Relaxed structures from a DFT study of interstitial Mo at the 1/2⟨111⟩ edge dislocation in Mo (Im-3m)

They can include metastable forms and reference structures, such as a clean host or a free molecule. Learned potentials proposed many of the starting structures, and made any amorphous part.

The defect in the dipole's cell (Mo610), relaxed in PBEsol with the first 430 atoms held:
610
Lattice="39.4671 0 0 0.48 30.9928 -2.5555 0 0 7.6665" pbc="T T T"
Mo 0.737 15.525 -1.279
Mo 19.166 15.548 -1.276
Mo 3.352 15.666 -1.283
Mo 16.553 15.688 -1.271
Mo 5.978 15.79 -1.285
Mo 13.926 15.808 -1.269
Mo 8.623 15.868 -1.281
Mo 11.278 15.875 -1.274
Mo 19.305 20.083 -1.265
Mo 3.249 20.169 -1.292
Mo 16.651 20.191 -1.264
Mo 5.921 20.255 -1.288
Mo 8.605 20.305 -1.281
Mo 11.294 20.31 -1.274
Mo 13.979 20.27 -1.267
Mo 19.516 24.539 -1.283
Mo 3.116 24.606 -1.279
Mo 16.776 24.633 -1.279
Mo 5.853 24.684 -1.278
Mo 8.585 24.732 -1.278
Mo 11.314 24.739 -1.277
Mo 14.043 24.704 -1.277
Mo 19.711 28.874 -1.284
Mo 2.982 28.958 -1.275
Mo 16.897 29.002 -1.282
Mo 5.782 29.067 -1.276
Mo 8.563 29.141 -1.276
Mo 14.105 29.103 -1.283
Mo 11.332 29.156 -1.281
Mo 7.921 9.15 -0.061
Mo 0.536 0.027 -0.001
Mo 17.433 0.123 -0.001
Mo 3.369 0.162 -0.002
Mo 6.193 0.287 -0.003
Mo 14.602 0.259 -0.001
Mo 8.998 0.365 -0.001
Mo 11.792 0.355 -0.001
Mo 26 4.092 0.002
Mo 28.751 4.053 -0.001
Mo 31.499 4.063 -0.003
Mo 34.255 4.121 -0.004
Mo 23.237 4.174 0.003
Mo 37.024 4.211 -0.005
Mo 0.342 4.321 -0.009
Mo 20.457 4.281 0.006
Mo 3.151 4.448 -0.015
Mo 17.654 4.41 0.012
Mo 6.005 4.602 -0.018
Mo 14.806 4.567 0.015
Mo 11.882 4.737 0
Mo 8.942 4.756 -0.001
Mo 26.061 8.509 -0.007
Mo 28.769 8.474 -0.003
Mo 31.477 8.481 0.001
Mo 34.185 8.527 0.005
Mo 23.36 8.578 -0.009
Mo 36.887 8.604 0.007
Mo 20.668 8.673 -0.008
Mo 39.581 8.703 0.005
Mo 2.783 8.817 0
Mo 17.996 8.785 -0.003
Mo 15.368 8.926 0.015
Mo 5.402 8.957 -0.021
Mo 10.372 9.237 0.008
Mo 28.786 12.909 -0.006
Mo 31.459 12.915 0.003
Mo 26.12 12.958 -0.013
Mo 34.122 12.977 0.009
Mo 23.472 13.054 -0.015
Mo 36.768 13.08 0.011
Mo 20.845 13.179 -0.012
Mo 39.395 13.207 0.009
Mo 2.541 13.349 0.006
Mo 18.233 13.32 -0.008
Mo 5.145 13.5 0.004
Mo 15.631 13.474 -0.004
Mo 7.76 13.626 0.002
Mo 13.021 13.609 -0.001
Mo 10.391 13.67 0
Mo 20.969 17.727 0.007
Mo 2.426 17.883 -0.013
Mo 18.353 17.864 0.012
Mo 5.066 17.995 -0.012
Mo 15.719 17.981 0.014
Mo 7.724 18.072 -0.007
Mo 10.396 18.096 0.002
Mo 13.065 18.064 0.01
Mo 2.286 22.367 -0.008
Mo 15.813 22.448 0.007
Mo 18.508 22.36 0.006
Mo 4.986 22.452 -0.007
Mo 7.693 22.509 -0.004
Mo 10.401 22.529 0.001
Mo 13.109 22.507 0.004
Mo 2.124 26.756 0.004
Mo 18.688 26.756 -0.007
Mo 4.898 26.854 0.002
Mo 7.657 26.924 0.001
Mo 10.407 26.95 0
Mo 13.156 26.926 -0.003
Mo 15.914 26.857 -0.004
Mo 21.696 30.924 -0.001
Mo 12.836 9.119 0.058
Mo 4.847 6.682 1.25
Mo 7.726 6.818 1.226
Mo 22.242 2.038 1.281
Mo 36.157 2.006 1.274
Mo 38.969 2.127 1.272
Mo 19.421 2.17 1.283
Mo 2.33 2.26 1.269
Mo 16.58 2.319 1.285
Mo 5.179 2.408 1.269
Mo 8.033 2.543 1.271
Mo 13.721 2.477 1.281
Mo 10.875 2.571 1.279
Mo 25.12 6.316 1.276
Mo 27.85 6.268 1.276
Mo 30.578 6.262 1.276
Mo 33.309 6.298 1.277
Mo 22.385 6.396 1.278
Mo 36.044 6.367 1.277
Mo 19.643 6.496 1.283
Mo 38.785 6.46 1.275
Mo 2.066 6.567 1.267
Mo 16.886 6.612 1.296
Mo 14.068 6.742 1.31
Mo 11.056 6.852 1.3
Mo 27.882 10.699 1.27
Mo 30.571 10.69 1.277
Mo 33.258 10.725 1.284
Mo 22.534 10.842 1.262
Mo 25.2 10.752 1.264
Mo 35.934 10.801 1.29
Mo 38.594 10.906 1.29
Mo 1.764 11.03 1.288
Mo 19.887 10.957 1.265
Mo 17.268 11.093 1.27
Mo 4.369 11.178 1.281
Mo 14.681 11.264 1.281
Mo 6.945 11.353 1.271
Mo 12.107 11.42 1.286
Mo 9.524 11.462 1.274
Mo 22.646 15.356 1.27
Mo 38.463 15.43 1.279
Mo 20.036 15.499 1.276
Mo 1.608 15.573 1.275
Mo 17.425 15.642 1.284
Mo 4.225 15.71 1.271
Mo 6.857 15.822 1.271
Mo 14.804 15.772 1.287
Mo 9.509 15.879 1.276
Mo 12.163 15.86 1.284
Mo 20.184 20.042 1.288
Mo 1.477 20.097 1.264
Mo 4.138 20.201 1.263
Mo 14.872 20.248 1.29
Mo 17.538 20.157 1.291
Mo 6.814 20.276 1.27
Mo 9.502 20.311 1.276
Mo 12.19 20.302 1.284
Mo 4.029 24.635 1.277
Mo 17.689 24.604 1.276
Mo 6.765 24.704 1.276
Mo 9.495 24.739 1.278
Mo 12.223 24.732 1.278
Mo 14.953 24.684 1.278
Mo 20.653 28.828 1.27
Mo 1.106 28.876 1.282
Mo 3.917 28.997 1.28
Mo 17.833 28.961 1.272
Mo 6.712 29.097 1.28
Mo 12.255 29.145 1.275
Mo 15.033 29.074 1.272
Mo 9.486 29.154 1.278
Mo 37.95 4.246 2.55
Mo 1.275 4.361 2.545
Mo 4.096 4.495 2.539
Mo 6.971 4.659 2.537
Mo 26.964 8.493 2.55
Mo 21.564 8.639 2.547
Mo 24.26 8.552 2.547
Mo 6.254 9.014 2.521
Mo 8.748 9.203 2.507
Mo 27.007 12.936 2.544
Mo 24.353 13.019 2.54
Mo 21.718 13.135 2.542
Mo 19.102 13.271 2.546
Mo 0.676 17.796 2.544
Mo 3.303 17.923 2.542
Mo 5.95 18.025 2.544
Mo 3.185 22.398 2.547
Mo 5.887 22.475 2.549
Mo 19.617 26.718 2.547
Mo 1.48 0.072 2.554
Mo 18.378 0.075 2.554
Mo 4.312 0.206 2.554
Mo 15.544 0.216 2.554
Mo 7.13 0.321 2.553
Mo 12.727 0.331 2.556
Mo 9.93 0.373 2.554
Mo 24.16 4.143 2.558
Mo 26.917 4.074 2.557
Mo 29.666 4.051 2.554
Mo 32.417 4.078 2.552
Mo 35.176 4.148 2.552
Mo 21.386 4.243 2.561
Mo 18.592 4.365 2.566
Mo 15.761 4.51 2.57
Mo 12.871 4.684 2.567
Mo 9.923 4.78 2.555
Mo 29.671 8.472 2.554
Mo 32.38 8.492 2.558
Mo 35.087 8.55 2.561
Mo 37.787 8.635 2.562
Mo 1.008 8.739 2.56
Mo 18.882 8.746 2.551
Mo 3.665 8.86 2.552
Mo 16.235 8.876 2.562
Mo 13.665 9.045 2.599
Mo 11.18 9.222 2.593
Mo 29.677 12.905 2.552
Mo 32.348 12.93 2.561
Mo 35.006 13.008 2.566
Mo 37.646 13.12 2.566
Mo 0.801 13.253 2.564
Mo 3.409 13.399 2.561
Mo 16.498 13.422 2.551
Mo 6.015 13.547 2.559
Mo 13.892 13.569 2.553
Mo 8.635 13.652 2.557
Mo 11.269 13.661 2.556
Mo 19.227 17.82 2.566
Mo 16.6 17.945 2.569
Mo 13.952 18.041 2.567
Mo 8.614 18.086 2.55
Mo 11.287 18.092 2.56
Mo 19.405 22.326 2.561
Mo 16.712 22.421 2.562
Mo 8.596 22.52 2.553
Mo 11.304 22.526 2.557
Mo 14.012 22.491 2.56
Mo 3.05 26.791 2.558
Mo 16.837 26.826 2.55
Mo 5.819 26.882 2.557
Mo 8.574 26.938 2.556
Mo 11.323 26.948 2.554
Mo 14.074 26.907 2.552
Mo 39.539 30.976 2.555
Mo 23.177 1.997 3.836
Mo 37.092 2.045 3.829
Mo 20.364 2.124 3.837
Mo 0.443 2.17 3.827
Mo 3.277 2.308 3.824
Mo 17.53 2.267 3.84
Mo 14.674 2.425 3.839
Mo 6.132 2.458 3.825
Mo 8.98 2.568 3.826
Mo 11.822 2.555 3.837
Mo 26.031 6.296 3.831
Mo 28.759 6.262 3.831
Mo 31.488 6.269 3.831
Mo 34.22 6.318 3.832
Mo 23.297 6.366 3.832
Mo 36.957 6.397 3.832
Mo 0.233 6.494 3.828
Mo 20.558 6.461 3.835
Mo 2.987 6.605 3.816
Mo 17.809 6.572 3.845
Mo 5.788 6.724 3.801
Mo 8.73 6.847 3.791
Mo 26.093 10.73 3.821
Mo 28.778 10.691 3.827
Mo 31.467 10.697 3.834
Mo 34.152 10.747 3.842
Mo 23.421 10.809 3.817
Mo 36.823 10.834 3.845
Mo 20.767 10.916 3.819
Mo 39.476 10.945 3.845
Mo 18.138 11.045 3.824
Mo 2.636 11.076 3.842
Mo 5.231 11.236 3.833
Mo 15.54 11.203 3.832
Mo 7.805 11.399 3.826
Mo 12.967 11.376 3.841
Mo 10.387 11.468 3.835
Mo 23.518 15.311 3.824
Mo 20.905 15.451 3.829
Mo 39.334 15.478 3.833
Mo 2.48 15.62 3.828
Mo 18.296 15.595 3.837
Mo 15.679 15.732 3.841
Mo 5.101 15.752 3.825
Mo 7.739 15.848 3.828
Mo 13.045 15.837 3.841
Mo 10.394 15.881 3.835
Mo 2.362 20.134 3.819
Mo 18.423 20.121 3.846
Mo 5.028 20.23 3.821
Mo 15.762 20.221 3.846
Mo 7.709 20.293 3.827
Mo 10.398 20.313 3.834
Mo 13.085 20.288 3.841
Mo 2.202 24.575 3.833
Mo 18.602 24.572 3.83
Mo 4.942 24.661 3.832
Mo 7.675 24.72 3.832
Mo 10.405 24.741 3.833
Mo 13.133 24.72 3.833
Mo 15.864 24.66 3.832
Mo 2.045 28.918 3.836
Mo 18.771 28.919 3.827
Mo 4.851 29.034 3.835
Mo 15.964 29.04 3.828
Mo 7.638 29.122 3.835
Mo 13.179 29.128 3.829
Mo 10.409 29.159 3.832
Mo 15.018 6.695 3.86
Mo 12.106 6.833 3.881
Mo 19.324 0.027 5.11
Mo 2.425 0.117 5.11
Mo 5.254 0.248 5.109
Mo 16.488 0.17 5.109
Mo 8.065 0.348 5.109
Mo 13.663 0.298 5.111
Mo 10.86 0.369 5.109
Mo 25.081 4.116 5.113
Mo 27.834 4.061 5.111
Mo 30.582 4.054 5.108
Mo 33.335 4.097 5.107
Mo 22.313 4.207 5.115
Mo 36.099 4.179 5.106
Mo 19.526 4.322 5.119
Mo 38.878 4.283 5.103
Mo 2.211 4.403 5.099
Mo 5.047 4.546 5.093
Mo 16.71 4.458 5.126
Mo 13.843 4.626 5.127
Mo 7.948 4.712 5.099
Mo 10.895 4.772 5.108
Mo 25.16 8.528 5.103
Mo 27.866 8.482 5.106
Mo 30.574 8.474 5.11
Mo 33.283 8.508 5.114
Mo 22.462 8.607 5.102
Mo 35.988 8.576 5.117
Mo 19.774 8.708 5.104
Mo 38.685 8.668 5.117
Mo 1.898 8.776 5.114
Mo 17.114 8.829 5.112
Mo 4.54 8.907 5.101
Mo 14.512 8.981 5.139
Mo 7.095 9.082 5.061
Mo 9.574 9.234 5.087
Mo 27.895 12.919 5.101
Mo 30.568 12.907 5.111
Mo 25.235 12.986 5.096
Mo 33.236 12.951 5.118
Mo 35.888 13.042 5.121
Mo 22.594 13.093 5.096
Mo 19.972 13.224 5.099
Mo 38.521 13.163 5.121
Mo 1.672 13.3 5.119
Mo 4.277 13.45 5.115
Mo 17.365 13.37 5.104
Mo 14.762 13.523 5.107
Mo 6.886 13.59 5.114
Mo 12.146 13.64 5.111
Mo 9.513 13.667 5.112
Mo 1.55 17.84 5.099
Mo 20.099 17.774 5.12
Mo 17.478 17.906 5.124
Mo 4.184 17.96 5.098
Mo 14.837 18.013 5.123
Mo 6.836 18.051 5.101
Mo 9.504 18.094 5.109
Mo 12.177 18.081 5.118
Mo 4.085 22.426 5.103
Mo 17.611 22.392 5.118
Mo 6.79 22.494 5.105
Mo 9.499 22.527 5.11
Mo 12.207 22.519 5.113
Mo 14.913 22.471 5.117
Mo 3.974 26.824 5.113
Mo 17.761 26.792 5.105
Mo 6.739 26.905 5.112
Mo 9.491 26.947 5.111
Mo 12.239 26.94 5.108
Mo 14.993 26.884 5.107
Mo 20.75 30.972 5.11
Mo 12.011 9.179 5.168
Mo 6.746 6.771 6.35
Mo 21.304 2.08 6.392
Mo 38.03 2.085 6.383
Mo 1.385 2.214 6.382
Mo 18.477 2.218 6.394
Mo 4.227 2.357 6.38
Mo 15.628 2.372 6.396
Mo 7.084 2.505 6.384
Mo 12.77 2.521 6.391
Mo 9.927 2.575 6.386
Mo 24.209 6.34 6.387
Mo 26.94 6.28 6.386
Mo 29.668 6.26 6.387
Mo 32.398 6.281 6.387
Mo 35.132 6.341 6.387
Mo 21.472 6.427 6.389
Mo 37.871 6.428 6.387
Mo 1.149 6.53 6.381
Mo 18.727 6.533 6.397
Mo 3.913 6.644 6.367
Mo 15.956 6.653 6.412
Mo 13.098 6.794 6.433
Mo 9.837 6.851 6.375
Mo 26.987 10.712 6.378
Mo 29.674 10.688 6.385
Mo 32.363 10.709 6.392
Mo 24.31 10.779 6.374
Mo 35.044 10.772 6.399
Mo 21.649 10.878 6.373
Mo 37.71 10.868 6.401
Mo 0.888 10.987 6.401
Mo 19.011 11 6.377
Mo 3.505 11.125 6.396
Mo 16.403 11.146 6.383
Mo 6.089 11.297 6.385
Mo 13.826 11.325 6.396
Mo 8.665 11.438 6.381
Mo 11.248 11.452 6.396
Mo 21.775 15.403 6.383
Mo 37.592 15.383 6.391
Mo 31.479 24.147 -1.374
Mo 29.695 19.541 -1.285
Mo 27.102 19.625 -1.274
Mo 32.287 19.587 -1.289
Mo 34.867 19.742 -1.294
Mo 24.518 19.785 -1.267
Mo 21.924 19.941 -1.267
Mo 37.459 19.908 -1.298
Mo 0.609 20.049 -1.295
Mo 27.874 24.18 -1.344
Mo 24.969 24.302 -1.304
Mo 34.392 24.261 -1.301
Mo 22.228 24.424 -1.28
Mo 37.142 24.394 -1.288
Mo 0.395 24.509 -1.283
Mo 31.093 28.437 -1.284
Mo 28.222 28.466 -1.283
Mo 33.956 28.546 -1.282
Mo 25.372 28.595 -1.279
Mo 22.527 28.747 -1.285
Mo 36.815 28.707 -1.277
Mo 39.641 28.84 -1.276
Mo 28.808 17.345 -0.001
Mo 26.183 17.43 0.001
Mo 31.443 17.351 -0.002
Mo 34.064 17.443 -0.006
Mo 23.574 17.569 0.003
Mo 36.671 17.589 -0.009
Mo 39.277 17.742 -0.011
Mo 28.891 21.786 -0.012
Mo 31.385 21.756 -0.012
Mo 26.367 21.943 -0.017
Mo 33.898 21.935 -0.025
Mo 23.791 22.099 0.003
Mo 36.468 22.117 -0.019
Mo 21.167 22.243 0.007
Mo 39.094 22.254 -0.017
Mo 27.122 26.349 -0.011
Mo 30.134 26.294 -0.031
Mo 33.152 26.355 -0.028
Mo 24.255 26.518 -0.019
Mo 36.026 26.52 -0.004
Mo 21.461 26.644 -0.011
Mo 38.821 26.65 0
Mo 30.144 30.625 -0.002
Mo 27.343 30.673 0.001
Mo 32.944 30.678 -0.002
Mo 24.524 30.792 0
Mo 35.766 30.8 -0.004
Mo 38.599 30.936 -0.001
Mo 30.496 24.009 1.202
Mo 30.588 1.847 1.276
Mo 25.041 1.931 1.281
Mo 27.821 1.856 1.278
Mo 33.364 1.906 1.274
Mo 27.91 15.141 1.27
Mo 30.564 15.124 1.277
Mo 25.269 15.225 1.268
Mo 33.214 15.177 1.281
Mo 35.848 15.286 1.283
Mo 30.557 19.541 1.279
Mo 27.964 19.587 1.268
Mo 33.147 19.644 1.279
Mo 25.379 19.724 1.282
Mo 35.729 19.802 1.26
Mo 22.791 19.891 1.292
Mo 38.328 19.958 1.259
Mo 28.138 23.994 1.348
Mo 32.901 24.078 1.273
Mo 25.707 24.224 1.263
Mo 35.398 24.3 1.276
Mo 23.108 24.383 1.274
Mo 38.057 24.435 1.275
Mo 1.302 24.543 1.273
Mo 20.412 24.502 1.276
Mo 29.191 28.431 1.277
Mo 26.33 28.537 1.278
Mo 32.055 28.452 1.272
Mo 34.911 28.598 1.275
Mo 23.475 28.696 1.274
Mo 37.758 28.752 1.279
Mo 34.931 17.492 2.548
Mo 37.537 17.642 2.546
Mo 37.337 22.167 2.542
Mo 0.514 22.294 2.543
Mo 22.389 26.602 2.55
Mo 29.681 17.336 2.552
Mo 27.053 17.39 2.556
Mo 32.314 17.375 2.553
Mo 24.44 17.517 2.558
Mo 21.837 17.672 2.562
Mo 27.182 21.834 2.571
Mo 29.701 21.751 2.557
Mo 32.195 21.863 2.566
Mo 24.649 22.044 2.569
Mo 34.743 22.004 2.557
Mo 22.048 22.201 2.568
Mo 28.131 26.307 2.586
Mo 31.188 26.282 2.569
Mo 34.132 26.418 2.567
Mo 25.2 26.461 2.561
Mo 36.962 26.57 2.564
Mo 39.748 26.689 2.559
Mo 28.281 30.648 2.552
Mo 31.08 30.63 2.551
Mo 25.467 30.75 2.556
Mo 33.885 30.714 2.552
Mo 36.709 30.845 2.552
Mo 22.635 30.885 2.555
Mo 28.744 1.847 3.833
Mo 25.97 1.901 3.835
Mo 31.511 1.861 3.828
Mo 34.292 1.937 3.829
Mo 28.795 15.128 3.829
Mo 31.448 15.133 3.833
Mo 26.148 15.192 3.825
Mo 34.094 15.208 3.837
Mo 36.721 15.331 3.836
Mo 28.824 19.549 3.839
Mo 31.417 19.568 3.829
Mo 26.24 19.665 3.842
Mo 34.007 19.691 3.819
Mo 23.658 19.839 3.848
Mo 36.595 19.856 3.817
Mo 21.051 19.988 3.847
Mo 39.199 20.006 3.817
Mo 24.041 24.343 3.841
Mo 36.221 24.353 3.838
Mo 21.319 24.465 3.834
Mo 38.956 24.472 3.828
Mo 30.153 28.431 3.828
Mo 27.288 28.494 3.834
Mo 33.016 28.505 3.833
Mo 24.422 28.648 3.83
Mo 35.867 28.655 3.833
Mo 21.584 28.792 3.828
Mo 38.701 28.797 3.836
Mo 26.831 24.207 3.874
Mo 29.924 24.186 3.906
Mo 33.442 24.214 3.886
Mo 30.56 17.34 5.109
Mo 27.93 17.362 5.11
Mo 33.189 17.408 5.105
Mo 25.311 17.475 5.114
Mo 35.801 17.541 5.103
Mo 22.705 17.621 5.116
Mo 38.407 17.693 5.1
Mo 28.067 21.832 5.091
Mo 30.533 21.805 5.113
Mo 33.028 21.892 5.11
Mo 25.538 22.011 5.123
Mo 35.583 22.076 5.092
Mo 22.933 22.159 5.123
Mo 38.208 22.216 5.094
Mo 1.402 22.33 5.099
Mo 20.287 22.283 5.12
Mo 29.136 26.274 5.132
Mo 32.143 26.293 5.08
Mo 26.175 26.405 5.105
Mo 35.072 26.47 5.117
Mo 23.324 26.558 5.102
Mo 37.89 26.607 5.113
Mo 1.206 26.724 5.113
Mo 20.536 26.682 5.103
Mo 29.212 30.635 5.109
Mo 26.404 30.713 5.109
Mo 32.014 30.655 5.108
Mo 23.581 30.839 5.111
Mo 34.825 30.758 5.109
Mo 37.654 30.891 5.109
Mo 29.666 1.843 6.387
Mo 26.896 1.875 6.39
Mo 32.435 1.879 6.385
Mo 24.108 1.966 6.39
Mo 35.223 1.971 6.384
Mo 29.679 15.121 6.386
Mo 27.028 15.162 6.381
Mo 32.331 15.153 6.39
Mo 34.971 15.246 6.392
Mo 24.393 15.264 6.38
